Relaxed point defects in HfSi5N8 (C2/m)

Each is one defect in a periodic cell, named by the atoms that it adds and removes. Nearby atoms may have rearranged, and its site needn't be the most stable one. Unless it was free, the lattice is the bulk crystal's, which may come from another functional.

Ta in place of one Hf atom (Hf7N64Si40Ta, charge +1), loosely relaxed in r2SCAN:
112
Lattice="0.0818 5.9108 -7.699 -0.0818 5.9108 7.699 13.666 1.4777 0.0003" pbc="T T T"
N 1.418 7.374 -5.883
N 5.796 5.912 -5.799
Hf 13.402 7.391 -5.816
Si 7.521 5.911 -5.592
N 7.995 7.389 -4.768
N 3.844 4.438 -4.35
Si 4.793 5.912 -4.387
Si 4.79 8.866 -4.387
Si 2.133 4.425 -4.305
Si 2.134 7.397 -4.306
N 3.845 7.386 -4.35
N 12.263 4.435 -4.015
N 12.269 7.388 -4.038
N 1.513 2.95 -3.631
N 1.513 5.912 -3.576
N 1.514 8.873 -3.63
N 9.912 5.912 -3.353
Si 11.623 5.917 -3.371
N 9.914 8.864 -3.351
Si 11.624 8.86 -3.372
Si 8.962 4.434 -3.326
Si 8.963 7.389 -3.325
N 5.756 2.956 -2.947
N 5.761 5.912 -2.946
N 5.758 8.866 -2.946
Si 6.23 4.433 -2.125
Si 6.232 7.389 -2.124
Si 6.227 10.344 -2.123
Hf 0.285 2.948 -1.929
N 7.953 4.435 -1.918
Ta 0.35 5.902 -1.89
N 7.956 7.388 -1.916
Hf 0.284 8.882 -1.928
N 7.951 10.341 -1.918
N 12.327 2.957 -1.788
N 12.354 5.958 -1.78
N 12.36 8.816 -1.783
N 1.252 1.503 -0.905
N 1.253 4.5 -0.938
N 1.251 7.319 -0.942
N 1.254 10.319 -0.901
N 5.51 1.478 -0.537
N 5.514 4.434 -0.539
N 5.514 7.389 -0.538
N 5.51 10.343 -0.537
N 10.345 1.477 -0.418
Si 11.294 2.956 -0.38
N 10.351 4.44 -0.429
Si 11.301 5.915 -0.364
N 10.351 7.39 -0.41
Si 11.304 8.862 -0.368
N 10.352 10.336 -0.429
Si 11.294 11.82 -0.379
Si 8.612 1.477 -0.305
Si 8.615 4.436 -0.306
Si 8.615 7.389 -0.301
Si 8.615 10.341 -0.307
Si 5.047 2.957 0.285
Si 5.056 5.911 0.288
Si 5.046 8.865 0.286
Si 5.046 11.822 0.288
Si 2.355 1.477 0.392
N 3.306 2.961 0.392
Si 2.368 4.439 0.391
N 3.317 5.911 0.4
Si 2.366 7.382 0.388
N 3.305 8.86 0.391
Si 2.356 10.346 0.395
N 3.31 11.822 0.407
N 8.151 2.957 0.52
N 8.15 5.911 0.522
N 8.149 8.866 0.522
N 8.152 11.819 0.52
N 12.375 2.966 0.93
N 12.392 5.904 0.934
N 12.393 8.872 0.933
N 12.374 11.812 0.932
N 1.338 4.427 1.789
N 1.336 7.393 1.787
N 1.335 10.361 1.817
N 5.711 2.952 1.899
Hf 13.341 4.431 1.918
N 5.715 5.911 1.9
Hf 13.337 7.386 1.913
N 5.709 8.87 1.9
Hf 13.341 10.346 1.919
Si 7.438 2.955 2.108
Si 7.439 5.91 2.11
Si 7.435 8.868 2.109
N 7.911 4.431 2.933
N 7.906 7.39 2.932
N 7.91 10.345 2.932
N 3.767 4.433 3.339
Si 4.709 5.911 3.311
N 3.765 7.388 3.339
Si 4.705 8.867 3.313
Si 2.055 4.437 3.377
Si 2.054 7.387 3.375
N 12.184 4.431 3.684
N 12.155 7.388 3.653
N 1.425 5.912 4.054
N 9.819 5.91 4.342
Si 11.53 5.914 4.328
N 9.819 8.867 4.343
Si 11.53 8.862 4.328
Si 8.881 4.431 4.374
Si 8.876 7.388 4.373
N 5.675 5.91 4.753
Si 6.144 7.388 5.575
Hf 0.248 5.909 5.808
N 7.866 7.388 5.782
N 12.245 5.91 5.912

Ta in place of one Hf atom (Hf7N64Si40Ta, charge -1, atomic moments summing to 1.4 μB), loosely relaxed in r2SCAN:
112
Lattice="0.0818 5.9108 -7.699 -0.0818 5.9108 7.699 13.666 1.4777 0.0003" pbc="T T T"
N 1.438 7.39 -5.94
N 5.793 5.911 -5.797
Hf 13.458 7.393 -5.739
Si 7.512 5.912 -5.585
N 7.984 7.389 -4.759
N 3.854 4.429 -4.355
Si 4.781 5.91 -4.386
N 3.855 7.392 -4.355
Si 4.786 8.868 -4.388
Si 2.129 4.423 -4.349
Si 2.13 7.399 -4.349
N 12.256 4.433 -3.991
N 12.247 7.388 -3.991
N 1.523 5.911 -3.712
N 1.518 8.886 -3.712
N 9.896 5.91 -3.355
N 9.896 8.866 -3.352
Si 8.966 4.432 -3.32
Si 11.619 5.91 -3.335
Si 8.962 7.388 -3.319
Si 11.619 8.867 -3.336
N 5.766 2.954 -2.945
N 5.762 5.91 -2.946
N 5.763 8.867 -2.946
Si 6.233 4.433 -2.12
Si 6.23 7.388 -2.121
Si 6.232 10.344 -2.118
Hf 0.288 3.035 -1.985
Ta 0.249 5.913 -2.041
Hf 0.288 8.783 -1.985
N 7.955 4.432 -1.909
N 7.952 7.387 -1.908
N 7.954 10.344 -1.907
N 12.323 2.957 -1.755
N 12.274 5.941 -1.736
N 12.273 8.837 -1.737
N 1.285 1.511 -0.969
N 1.274 4.5 -0.97
N 1.276 7.322 -0.97
N 1.284 10.31 -0.969
N 5.52 1.479 -0.534
N 5.527 4.434 -0.534
N 5.528 7.387 -0.533
N 5.52 10.343 -0.533
N 10.351 1.477 -0.38
N 10.341 4.429 -0.376
N 10.34 10.349 -0.374
Si 8.627 1.477 -0.291
Si 11.321 2.955 -0.341
Si 8.618 4.429 -0.293
Si 11.288 5.915 -0.318
Si 8.604 7.389 -0.287
N 10.322 7.388 -0.342
Si 11.286 8.863 -0.32
Si 8.617 10.347 -0.291
Si 11.323 11.822 -0.339
Si 2.354 1.487 0.334
Si 5.039 2.959 0.287
Si 2.346 4.45 0.33
Si 5.049 5.911 0.291
Si 2.348 7.371 0.33
Si 5.039 8.862 0.288
Si 2.352 10.334 0.335
Si 5.039 11.822 0.287
N 3.316 2.968 0.38
N 3.332 5.91 0.398
N 3.316 8.855 0.38
N 3.317 11.821 0.381
N 8.141 2.953 0.528
N 8.133 5.906 0.527
N 8.13 8.871 0.527
N 8.139 11.824 0.529
N 12.38 2.949 0.983
N 12.366 5.898 0.988
N 12.364 8.88 0.985
N 12.383 11.828 0.986
N 1.347 4.44 1.757
N 1.35 7.382 1.756
N 1.353 10.343 1.759
N 5.714 2.957 1.901
Hf 13.368 4.421 1.949
N 5.721 5.912 1.904
Hf 13.349 7.394 1.92
N 5.711 8.865 1.903
Hf 13.368 10.346 1.949
Si 7.433 2.955 2.113
Si 7.437 5.91 2.116
Si 7.43 8.867 2.115
N 7.908 4.432 2.94
N 7.91 7.389 2.939
N 7.904 10.344 2.94
Si 2.055 4.442 3.338
N 3.777 4.438 3.339
Si 4.71 5.911 3.312
Si 2.055 7.38 3.339
N 3.777 7.384 3.341
Si 4.703 8.865 3.314
N 12.174 4.433 3.707
N 12.166 7.387 3.68
N 1.431 5.911 4.013
N 1.436 8.847 3.987
Si 8.884 4.434 4.382
N 9.82 5.911 4.351
Si 11.546 5.916 4.366
Si 8.887 7.389 4.381
N 9.821 8.867 4.35
Si 11.546 8.861 4.364
N 5.685 5.911 4.755
Si 6.153 7.388 5.582
Hf 0.273 5.912 5.79
N 7.876 7.388 5.792
N 12.242 5.909 5.945

Ta in place of one Hf atom (Hf7N64Si40Ta, atomic moments summing to 0.7 μB), loosely relaxed in r2SCAN:
112
Lattice="0.0818 5.9108 -7.699 -0.0818 5.9108 7.699 13.666 1.4777 0.0003" pbc="T T T"
N 1.428 7.384 -5.93
N 5.791 5.906 -5.801
Hf 13.438 7.387 -5.788
Si 7.514 5.905 -5.592
N 7.986 7.383 -4.767
N 3.847 4.429 -4.354
Si 4.786 5.906 -4.389
Si 2.132 7.4 -4.351
N 3.847 7.383 -4.355
Si 4.786 8.863 -4.387
Si 2.132 4.412 -4.349
N 12.262 4.436 -4.004
N 12.282 7.382 -4.01
N 1.488 5.907 -3.699
N 1.507 8.867 -3.677
N 9.902 5.908 -3.364
Si 11.616 5.91 -3.351
N 9.902 8.858 -3.361
Si 11.617 8.855 -3.352
Si 8.965 4.426 -3.328
Si 8.959 7.383 -3.326
N 5.762 2.95 -2.947
N 5.761 5.905 -2.95
N 5.76 8.861 -2.948
Si 6.233 4.429 -2.125
Si 6.23 7.383 -2.125
Si 6.23 10.339 -2.123
Ta 0.317 5.901 -2.033
Hf 0.292 3.013 -1.938
N 7.956 4.429 -1.918
N 7.952 7.382 -1.915
Hf 0.294 8.805 -1.937
N 7.954 10.337 -1.917
N 12.328 2.957 -1.77
N 12.305 5.943 -1.758
N 12.308 8.823 -1.761
N 1.274 7.292 -0.952
N 1.263 1.503 -0.949
N 1.274 4.519 -0.947
N 1.264 10.307 -0.944
N 5.517 1.474 -0.537
N 5.526 4.429 -0.537
N 5.526 7.382 -0.536
N 5.516 10.338 -0.537
N 10.349 1.471 -0.403
Si 11.307 2.951 -0.361
N 10.345 4.429 -0.404
N 10.33 7.383 -0.376
N 10.344 10.337 -0.403
Si 11.308 11.814 -0.357
Si 8.621 1.472 -0.301
Si 8.616 4.427 -0.302
Si 11.291 5.912 -0.343
Si 8.606 7.383 -0.296
Si 11.291 8.854 -0.348
Si 8.615 10.339 -0.301
Si 2.354 1.48 0.346
Si 5.043 2.954 0.283
Si 5.06 5.905 0.293
Si 5.043 8.858 0.284
Si 5.04 11.817 0.283
N 3.311 2.961 0.378
Si 2.363 4.447 0.365
N 3.337 5.905 0.417
Si 2.363 7.364 0.361
N 3.312 8.85 0.378
Si 2.355 10.331 0.35
N 3.311 11.817 0.381
N 8.144 2.949 0.521
N 8.139 5.902 0.521
N 8.135 8.864 0.521
N 8.144 11.817 0.521
N 12.375 2.951 0.958
N 12.37 5.901 0.964
N 12.369 8.866 0.96
N 12.377 11.814 0.963
N 1.343 4.429 1.775
N 1.347 7.382 1.773
N 1.344 10.338 1.771
N 5.71 2.949 1.899
Hf 13.349 4.429 1.925
N 5.721 5.906 1.906
Hf 13.346 7.388 1.914
N 5.708 8.863 1.901
Hf 13.35 10.328 1.926
Si 7.434 2.95 2.107
Si 7.441 5.905 2.112
Si 7.432 8.862 2.11
N 7.911 4.426 2.933
N 7.911 7.385 2.933
N 7.906 10.339 2.933
N 3.769 4.429 3.342
Si 4.708 5.906 3.312
N 3.769 7.382 3.344
Si 4.704 8.86 3.314
Si 2.051 4.432 3.36
Si 2.052 7.379 3.359
N 12.179 4.419 3.694
N 12.171 7.382 3.675
N 1.426 5.906 4.031
N 1.425 8.855 4.021
N 9.825 5.905 4.342
Si 11.544 5.905 4.348
N 9.826 8.862 4.342
Si 11.544 8.859 4.347
Si 8.883 4.429 4.374
Si 8.886 7.384 4.374
N 5.68 5.906 4.753
Si 6.15 7.383 5.577
Hf 0.25 5.901 5.788
N 7.874 7.383 5.783
N 12.243 5.896 5.932

Ta in place of one Hf atom (Hf7N64Si40Ta, charge +1), loosely relaxed in HSE06:
112
Lattice="0.0818 5.9108 -7.699 -0.0818 5.9108 7.699 13.666 1.4777 0.0003" pbc="T T T"
N 1.415 7.373 -5.888
N 5.793 5.913 -5.799
Hf 13.403 7.388 -5.806
Si 7.519 5.911 -5.59
N 7.995 7.389 -4.766
N 3.842 4.436 -4.351
Si 4.79 5.911 -4.387
N 3.842 7.386 -4.351
Si 4.788 8.866 -4.387
Si 2.132 4.428 -4.311
Si 2.132 7.394 -4.311
N 12.27 4.436 -4.003
N 12.27 7.389 -4.034
N 1.507 5.911 -3.576
N 1.509 8.871 -3.641
Si 11.624 5.92 -3.364
Si 11.623 8.857 -3.363
Si 8.962 4.434 -3.325
N 9.914 5.912 -3.35
Si 8.964 7.389 -3.324
N 9.913 8.866 -3.348
N 5.758 2.955 -2.947
N 5.76 5.911 -2.947
N 5.759 8.865 -2.948
Si 6.231 4.433 -2.126
Si 6.233 7.388 -2.126
Si 6.229 10.344 -2.125
Hf 0.284 2.951 -1.937
N 7.955 4.434 -1.916
Ta 0.355 5.909 -1.898
N 7.957 7.387 -1.914
Hf 0.284 8.875 -1.938
N 7.953 10.34 -1.915
N 12.331 2.957 -1.784
N 12.364 5.962 -1.778
N 12.364 8.816 -1.778
N 1.245 1.506 -0.907
N 1.245 4.508 -0.942
N 1.243 7.312 -0.943
N 1.245 10.315 -0.905
N 5.508 1.478 -0.539
N 5.512 4.433 -0.54
N 5.513 7.389 -0.54
N 5.508 10.345 -0.54
N 10.347 1.477 -0.414
Si 11.296 2.956 -0.377
N 10.355 4.441 -0.425
Si 11.307 5.916 -0.364
N 10.354 7.388 -0.404
Si 11.307 8.86 -0.364
N 10.354 10.334 -0.425
Si 11.294 11.82 -0.376
Si 8.613 1.477 -0.303
Si 8.618 4.435 -0.304
Si 8.617 7.388 -0.3
Si 8.617 10.341 -0.304
Si 5.046 2.956 0.284
Si 5.056 5.911 0.286
Si 5.046 8.866 0.284
Si 5.044 11.822 0.287
Si 2.353 1.477 0.388
N 3.304 2.961 0.387
Si 2.368 4.439 0.387
N 3.315 5.912 0.398
Si 2.366 7.384 0.385
N 3.304 8.861 0.387
Si 2.354 10.345 0.388
N 3.307 11.822 0.401
N 8.154 2.957 0.522
N 8.153 5.91 0.524
N 8.151 8.865 0.524
N 8.154 11.819 0.522
N 12.381 2.964 0.933
N 12.399 5.904 0.936
N 12.399 8.873 0.935
N 12.38 11.814 0.933
N 1.333 4.429 1.782
N 1.334 7.394 1.782
N 1.333 10.359 1.812
N 5.709 2.953 1.899
Hf 13.342 4.427 1.927
N 5.713 5.911 1.899
Hf 13.336 7.389 1.923
N 5.708 8.871 1.899
Hf 13.341 10.35 1.925
Si 7.436 2.955 2.109
Si 7.438 5.91 2.11
Si 7.434 8.868 2.11
N 7.91 4.431 2.933
N 7.907 7.39 2.932
N 7.91 10.346 2.933
N 3.764 4.433 3.337
Si 4.708 5.911 3.31
N 3.764 7.388 3.338
Si 4.706 8.867 3.312
Si 2.053 4.435 3.369
Si 2.053 7.386 3.369
N 12.187 4.429 3.696
N 12.161 7.388 3.662
N 1.421 5.911 4.045
N 1.428 8.861 4.059
N 9.819 5.91 4.344
Si 11.529 5.915 4.334
N 9.82 8.867 4.344
Si 11.53 8.862 4.334
Si 8.879 4.432 4.375
Si 8.875 7.389 4.373
N 5.675 5.91 4.751
Si 6.146 7.388 5.574
Hf 0.253 5.908 5.802
N 7.869 7.387 5.784
N 12.246 5.908 5.915

Ta in place of one Hf atom (Hf7N64Si40Ta, atomic moments summing to 0.7 μB), loosely relaxed in HSE06:
112
Lattice="0.0818 5.9108 -7.699 -0.0818 5.9108 7.699 13.666 1.4777 0.0003" pbc="T T T"
N 1.428 7.383 -5.928
N 5.789 5.906 -5.801
Hf 13.435 7.386 -5.779
Si 7.513 5.906 -5.591
N 7.987 7.383 -4.766
N 3.841 4.43 -4.351
Si 4.784 5.905 -4.389
N 3.844 7.382 -4.352
Si 4.785 8.861 -4.388
Si 2.125 4.414 -4.347
Si 2.129 7.399 -4.349
N 12.264 4.432 -4.002
N 12.289 7.382 -3.996
N 1.484 5.909 -3.683
N 1.504 8.868 -3.677
N 9.906 5.908 -3.361
N 9.907 8.858 -3.358
Si 8.965 4.428 -3.328
Si 11.621 5.907 -3.346
Si 8.962 7.383 -3.326
Si 11.621 8.858 -3.346
N 5.76 2.951 -2.948
N 5.76 5.905 -2.949
N 5.76 8.86 -2.948
Si 6.234 4.428 -2.125
Si 6.233 7.382 -2.125
Si 6.232 10.338 -2.124
Ta 0.309 5.893 -2.018
Hf 0.294 3.011 -1.948
N 7.957 4.428 -1.917
N 7.956 7.381 -1.915
Hf 0.3 8.81 -1.937
N 7.956 10.335 -1.915
N 12.33 2.957 -1.77
N 12.313 5.943 -1.756
N 12.323 8.822 -1.76
N 1.26 1.505 -0.95
N 1.268 4.52 -0.952
N 1.268 7.286 -0.962
N 1.259 10.309 -0.946
N 5.514 1.474 -0.539
N 5.522 4.429 -0.538
N 5.522 7.383 -0.538
N 5.514 10.338 -0.539
N 10.35 1.471 -0.4
Si 11.308 2.951 -0.363
N 10.347 4.429 -0.4
N 10.335 7.384 -0.374
N 10.349 10.335 -0.402
Si 11.31 11.814 -0.36
Si 8.621 1.471 -0.3
Si 8.617 4.427 -0.301
Si 11.295 5.912 -0.344
Si 8.609 7.383 -0.295
Si 11.299 8.853 -0.349
Si 8.618 10.338 -0.3
Si 2.352 1.48 0.345
Si 5.041 2.953 0.282
Si 5.057 5.906 0.29
Si 5.041 8.859 0.283
Si 2.353 10.333 0.349
Si 5.04 11.817 0.283
N 3.309 2.962 0.376
Si 2.357 4.447 0.361
N 3.333 5.905 0.409
Si 2.358 7.364 0.353
N 3.308 8.851 0.373
N 3.31 11.818 0.379
N 8.146 2.949 0.522
N 8.14 5.902 0.522
N 8.137 8.863 0.523
N 8.146 11.816 0.522
N 12.381 2.948 0.955
N 12.38 5.897 0.961
N 12.381 8.869 0.957
N 12.384 11.817 0.957
N 1.337 4.427 1.771
N 1.341 7.382 1.765
N 1.344 10.342 1.771
N 5.708 2.951 1.898
Hf 13.348 4.421 1.932
N 5.718 5.906 1.904
Hf 13.344 7.386 1.918
N 5.705 8.863 1.9
Hf 13.35 10.339 1.934
Si 7.432 2.95 2.108
Si 7.438 5.905 2.113
Si 7.429 8.862 2.11
N 7.91 4.426 2.933
N 7.909 7.385 2.933
N 7.905 10.34 2.933
N 3.767 4.428 3.341
Si 4.706 5.905 3.31
Si 2.05 7.378 3.35
N 3.767 7.382 3.341
Si 4.701 8.861 3.313
Si 2.05 4.432 3.354
N 12.183 4.422 3.698
N 12.177 7.382 3.68
N 1.424 5.906 4.027
N 1.423 8.852 4.016
N 9.824 5.905 4.343
N 9.824 8.863 4.342
Si 8.884 4.427 4.374
Si 11.542 5.907 4.352
Si 8.884 7.384 4.374
Si 11.542 8.859 4.35
N 5.679 5.905 4.753
Si 6.151 7.383 5.575
Hf 0.25 5.908 5.785
N 7.874 7.382 5.784
N 12.249 5.897 5.93

Ta in place of one Hf atom (Hf7N64Si40Ta, charge -1, atomic moments summing to 1.3 μB), loosely relaxed in HSE06:
112
Lattice="0.0818 5.9108 -7.699 -0.0818 5.9108 7.699 13.666 1.4777 0.0003" pbc="T T T"
N 1.435 7.391 -5.941
N 5.79 5.912 -5.797
Hf 13.459 7.39 -5.731
Si 7.51 5.912 -5.584
N 7.985 7.389 -4.759
N 3.851 4.429 -4.353
Si 4.779 5.91 -4.385
Si 2.127 7.399 -4.35
N 3.852 7.392 -4.354
Si 4.785 8.867 -4.387
Si 2.126 4.423 -4.35
N 12.261 4.431 -3.983
N 12.256 7.389 -3.978
N 1.515 5.911 -3.714
N 1.512 8.888 -3.718
N 9.9 5.91 -3.355
N 9.9 8.868 -3.353
Si 8.966 4.432 -3.321
Si 11.624 5.908 -3.329
Si 8.966 7.389 -3.32
Si 11.624 8.869 -3.329
N 5.766 2.954 -2.945
N 5.764 5.91 -2.946
N 5.765 8.867 -2.946
Si 6.235 4.433 -2.12
Si 6.234 7.388 -2.121
Si 6.234 10.343 -2.117
Hf 0.289 3.04 -1.988
Ta 0.24 5.912 -2.049
Hf 0.289 8.781 -1.988
N 7.958 4.431 -1.909
N 7.956 7.387 -1.909
N 7.957 10.343 -1.907
N 12.326 2.959 -1.751
N 12.282 5.944 -1.733
N 12.281 8.834 -1.733
N 1.281 1.515 -0.976
N 1.269 4.509 -0.982
N 1.269 7.313 -0.981
N 1.281 10.307 -0.975
N 5.517 1.479 -0.534
N 5.525 4.434 -0.535
N 5.526 7.388 -0.535
N 5.517 10.343 -0.534
N 10.354 1.477 -0.375
N 10.345 4.428 -0.372
N 10.344 10.349 -0.37
Si 8.629 1.477 -0.289
Si 11.325 2.954 -0.335
Si 8.62 4.429 -0.291
Si 11.292 5.914 -0.316
Si 8.607 7.388 -0.286
N 10.327 7.388 -0.34
Si 11.291 8.863 -0.317
Si 8.619 10.347 -0.289
Si 11.326 11.822 -0.334
Si 2.35 1.488 0.331
Si 5.035 2.96 0.285
Si 2.34 4.452 0.321
Si 5.045 5.911 0.288
Si 2.34 7.371 0.321
Si 5.035 8.863 0.286
Si 2.349 10.334 0.332
Si 5.035 11.822 0.287
N 3.312 2.969 0.374
N 3.327 5.911 0.39
N 3.312 8.854 0.374
N 3.312 11.822 0.377
N 8.143 2.953 0.529
N 8.134 5.906 0.527
N 8.131 8.87 0.528
N 8.141 11.824 0.53
N 12.388 2.949 0.989
N 12.372 5.898 0.989
N 12.371 8.878 0.989
N 12.389 11.827 0.989
N 1.344 4.441 1.752
N 1.346 7.379 1.752
N 1.352 10.341 1.759
N 5.711 2.958 1.899
N 5.718 5.913 1.902
Hf 13.348 7.39 1.925
N 5.708 8.866 1.901
Hf 13.368 4.426 1.955
Hf 13.369 10.346 1.955
Si 7.431 2.956 2.114
Si 7.434 5.91 2.116
Si 7.427 8.867 2.115
N 7.908 4.433 2.939
N 7.908 7.39 2.938
N 7.904 10.344 2.939
Si 2.056 4.443 3.331
N 3.777 4.438 3.339
Si 4.71 5.911 3.312
Si 2.056 7.378 3.332
N 3.776 7.384 3.341
Si 4.702 8.865 3.314
N 12.178 4.436 3.715
N 12.173 7.388 3.69
N 1.425 5.91 4.008
N 1.43 8.844 3.981
Si 8.885 4.434 4.381
N 9.821 5.912 4.352
Si 11.545 5.917 4.372
Si 8.885 7.389 4.381
N 9.821 8.866 4.351
Si 11.545 8.86 4.372
N 5.686 5.911 4.755
Si 6.154 7.388 5.583
Hf 0.272 5.911 5.793
N 7.877 7.387 5.794
N 12.245 5.907 5.949
